Relaxed surfaces of Si3N4 (Pnma)

Miller indices refer to the conventional cell with roughly a = 9.4 Å, b = 5.5 Å, c = 4.6 Å. A slab's termination, or an adsorbate's site, needn't be the most stable one. Unless it was free, the lattice is the bulk crystal's, which may come from another functional.

A (100) slab (32 N and 24 Si atoms), relaxed in r2SCAN:
56
Lattice="4.5402 0 0 0 5.5349 0 0 0 32.162" pbc="T T F"
Si 2.49 1.384 7.382
N 3.32 2.774 7.388
N 3.32 5.529 7.388
Si 2.545 4.151 7.984
N 0.909 4.151 8.217
N 1.094 1.384 8.349
Si 0.026 2.832 8.981
Si 0.026 5.471 8.981
N 3.38 4.151 9.604
N 3.676 1.384 9.834
Si 1.99 1.384 9.962
N 1.154 0.032 10.562
N 1.154 2.736 10.562
Si 2.23 4.151 11.105
Si 4.491 1.384 11.588
N 3.43 2.796 12.17
N 3.43 5.507 12.17
Si 4.262 4.151 12.833
N 1.411 4.151 12.853
N 1.093 1.384 13.055
Si 2.263 2.769 13.717
Si 2.263 5.533 13.717
N 3.437 4.151 14.384
Si 0.272 1.384 14.604
N 3.122 1.384 14.579
N 1.101 0.026 15.261
N 1.101 2.741 15.261
Si 0.042 4.151 15.852
Si 2.312 1.384 16.31
N 3.372 2.794 16.901
N 3.372 5.508 16.901
N 0.852 4.151 17.583
Si 2.542 4.151 17.558
N 1.167 1.384 17.778
Si 4.533 0.002 18.445
Si 4.533 2.766 18.445
N 3.364 4.151 19.107
Si 1.991 1.384 19.329
N 3.681 1.384 19.309
N 1.16 0.028 19.992
N 1.16 2.739 19.992
Si 2.221 4.151 20.574
Si 4.5 1.384 21.057
N 3.424 2.799 21.599
N 3.424 5.503 21.599
Si 4.26 4.151 22.2
N 1.406 4.151 22.328
N 1.109 1.384 22.558
Si 2.297 0.064 23.181
Si 2.297 2.703 23.181
N 3.364 4.151 23.813
N 3.179 1.384 23.945
Si 0.275 1.384 24.177
N 1.05 0.006 24.774
N 1.05 2.761 24.774
Si 0.22 4.151 24.779

A (121) slab (80 N and 60 Si atoms), relaxed in r2SCAN:
140
Lattice="10.4846 0 0 -3.9322 9.8807 0 0 0 25.5076" pbc="T T F"
N 1.182 7.072 6.763
N 1.143 0.833 7.154
N -0.891 3.225 7.293
N -1.339 6.02 7.489
N 5.812 6.39 7.594
N 7.281 1.58 7.742
Si -0.115 7.168 7.829
Si 5.629 1.659 7.932
Si 0.194 2.016 7.87
Si 7.493 5.909 7.947
N 7.018 4.271 7.966
Si 2.211 6.511 7.958
Si -0.259 4.648 8.129
N 5.153 9.347 8.128
Si 5.321 4.755 8.2
N 4.618 2.991 8.258
N 3.383 5.184 8.34
Si 3.379 9.713 8.304
Si -2.017 9.855 8.301
N 5.39 0.096 8.409
Si 5.016 7.686 8.403
Si 8.17 2.967 8.474
N 3.226 7.828 8.508
N 1.217 3.235 8.761
N -0.879 8.5 8.786
Si 2.914 2.872 8.979
N 0.801 6.067 9.048
N 2.934 1.12 9.288
N 9.695 1.703 9.41
N -1.164 4.201 9.581
N 7.573 6.547 9.624
N -3.051 9.444 9.76
Si 0.434 9.711 9.86
Si 5.593 9.846 9.861
Si 3.601 5.12 10.045
N 5.334 4.94 10.065
N 3.69 9.81 10.06
N 5.148 7.656 10.188
N 7.11 2.795 10.289
Si -0.018 3.051 10.389
Si -1.959 8.007 10.394
Si -1.89 5.427 10.451
Si 3.356 8.057 10.453
Si 1.908 0.698 10.633
Si 5.309 3.162 10.562
N 3.378 3.469 10.613
N 1.384 8.335 10.641
Si 6.9 1.198 10.855
N 5.142 1.253 10.87
Si 0.932 6.278 10.891
N 2.847 6.327 10.94
Si 6.157 6.406 11.002
N -0.851 6.641 11.148
N 1.156 2 11.378
N 0.887 4.487 11.425
N -1.049 9.402 11.365
N 9.603 0.111 11.818
N 7.641 5.082 11.822
N 7.373 7.601 11.837
N -1.127 2.943 12.044
Si 2.316 3.232 12.259
N 5.644 3.299 12.308
Si 7.557 3.321 12.283
Si 1.617 8.41 12.344
N 3.376 8.371 12.358
N 7.13 1.258 12.562
N 5.158 6.158 12.555
Si 6.631 8.858 12.693
Si 0 1.55 12.754
Si 5.242 1.55 12.754
Si -0.079 4.123 12.815
Si -1.966 6.491 12.754
Si 3.276 6.491 12.754
N 3.355 1.843 12.945
N 1.394 6.824 12.953
N 3.176 4.611 13.149
Si 4.935 4.571 13.164
Si -1.004 9.66 13.225
N 0.908 9.682 13.2
Si 4.236 9.75 13.249
N 1.127 0.157 13.463
N 0.881 2.99 13.69
N -0.82 5.38 13.67
N -1.089 7.899 13.686
N 9.328 1.1 14.13
N 7.601 3.579 14.143
N 5.666 8.494 14.082
N 7.403 6.34 14.36
Si 0.395 6.575 14.505
N 5.342 1.848 14.638
N 3.706 6.655 14.567
Si 5.621 6.704 14.617
Si 3.584 1.902 14.653
Si 8.577 2.402 14.874
N 5.168 4.646 14.866
N 3.174 9.512 14.895
Si 1.243 9.819 14.945
Si 0.018 0.049 15.119
Si 3.196 4.924 15.054
Si -1.973 4.974 15.114
Si -2.043 7.554 15.056
N 3.374 0.306 15.219
N 1.405 5.326 15.319
N 2.862 3.171 15.447
N 1.218 8.041 15.442
Si 2.952 7.861 15.463
Si 0.959 3.136 15.647
Si 6.118 3.271 15.648
N -0.882 3.537 15.747
N -1.02 6.434 15.883
N -2.768 8.78 15.927
N 0.789 1.397 16.098
N 7.551 1.981 16.219
Si 7.571 0.229 16.529
N 5.751 6.915 16.46
N 7.431 4.481 16.722
N 5.335 9.746 16.746
Si 2.314 0.133 17.033
N 3.326 5.153 17
N 5.094 3.005 17.099
Si 1.537 5.295 17.105
Si 8.569 3.126 17.206
Si 3.173 3.269 17.203
N 3.169 7.797 17.167
N 5.867 0.109 17.25
Si 1.231 8.226 17.307
N 1.399 3.634 17.379
Si 6.811 8.333 17.379
Si 4.342 6.47 17.55
N -0.465 8.71 17.541
Si -0.194 1.085 17.638
Si 4.856 1.441 17.575
Si -0.94 7.072 17.56
Si 6.667 5.813 17.678
N 3.203 1.52 17.766
N 0.741 6.591 17.914
N -2.593 6.961 18.018
N -3.041 9.756 18.214
N 9.341 2.267 18.354
N 5.371 5.909 18.745

A (201) slab (64 N and 48 Si atoms), relaxed in r2SCAN with the first 44 atoms held:
112
Lattice="5.5349 0 0 0 13.106 0 0 0 27.6553" pbc="T T F"
Si 1.384 6.996 11.364
Si 4.151 10.706 11.78
N 2.794 9.657 11.921
N 5.508 9.657 11.921
N 2.794 3.063 11.964
N 5.508 3.063 11.964
Si 4.151 8.059 12.065
Si 0 4.98 12.191
Si 2.767 4.98 12.191
Si 1.384 1.902 12.316
N 0.027 6.897 12.417
N 2.741 6.897 12.417
N 0.027 0.303 12.46
N 2.741 0.303 12.46
Si 1.384 12.36 12.601
Si 4.151 2.964 13.018
N 1.384 5.01 13.408
N 4.151 11.253 13.449
N 4.151 4.653 13.498
Si 4.151 13.104 13.635
N 4.151 8.743 13.846
Si 0 9.96 13.828
Si 2.767 9.96 13.828
N 1.384 11.178 13.809
Si 1.384 6.817 14.02
N 4.151 1.804 14.248
N 1.384 2.162 14.158
N 1.384 8.667 14.207
Si 1.384 3.851 14.637
Si 4.151 7.561 15.054
N 2.794 6.512 15.195
N 5.508 6.512 15.195
N 2.794 13.023 15.238
N 5.508 13.023 15.238
Si 4.151 4.913 15.339
Si 0 1.834 15.465
Si 2.767 1.834 15.465
Si 1.384 11.862 15.59
N 0.027 3.752 15.691
N 2.741 3.752 15.691
N 0.027 10.263 15.734
N 2.741 10.263 15.734
Si 1.384 9.214 15.875
Si 4.151 12.924 16.292
N 1.393 11.494 6.751
N 4.074 2.1 7.183
N 1.349 4.165 7.23
Si 2.573 2.946 7.495
Si 0.042 2.992 7.494
N 1.273 1.663 7.599
N 1.468 8.469 7.654
Si 1.643 10.186 7.735
Si 1.323 12.852 7.687
Si 4.056 0.792 8.45
N 5.322 12.717 8.538
N 3.21 9.996 8.554
N 0.118 6.324 8.71
N 2.838 6.308 8.671
N 2.705 12.917 8.705
Si 1.472 5.279 8.871
Si 0.273 8.13 8.938
Si 2.781 8.144 8.873
Si 4.477 11.103 8.96
N 5.436 3.343 9.211
N 2.727 3.354 9.222
N 0.342 10.096 9.159
Si 1.309 2.462 9.489
Si 4.233 6.135 9.605
N 4.248 7.885 10.03
N 4.144 1.257 10.181
N 1.522 8.236 10.206
Si 4.112 3.135 10.441
N 1.347 1.196 10.553
N 4.161 11.861 10.571
Si 2.748 13.101 10.554
Si 5.467 0.049 10.657
N 1.405 5.309 10.843
Si 1.3 9.961 10.817
N 4.159 4.975 10.914
N 1.386 11.816 10.921
N 4.143 1.519 16.66
N 1.4 1.826 16.693
N 4.164 8.133 16.719
Si 4.234 9.966 16.882
N 1.448 8.039 17.05
Si 0.019 6.794 17.069
N 4.191 5.586 17.2
Si 2.766 6.672 17.255
N 4.005 11.704 17.407
Si 1.451 3.584 17.484
N 1.324 5.505 17.549
N 1.295 12.094 17.588
Si 1.326 0.741 18.059
Si 4.134 1.826 18.44
N 5.497 3.217 18.411
N 5.227 9.962 18.449
N 2.975 3.366 18.515
Si 4.341 4.438 18.644
Si 1.059 8.944 18.605
Si 2.787 11.894 18.749
Si 5.255 11.891 18.685
N 2.796 0.61 18.848
N 5.376 0.577 18.838
N 0.168 7.469 18.93
N 2.381 9.961 18.999
N 2.759 6.699 19.185
Si 1.121 6.044 19.258
Si 3.907 9.805 19.889
N 5.083 5.441 19.953
Si 4.286 7.097 19.978
N 4.064 11.525 19.969
N 4.171 8.503 20.853
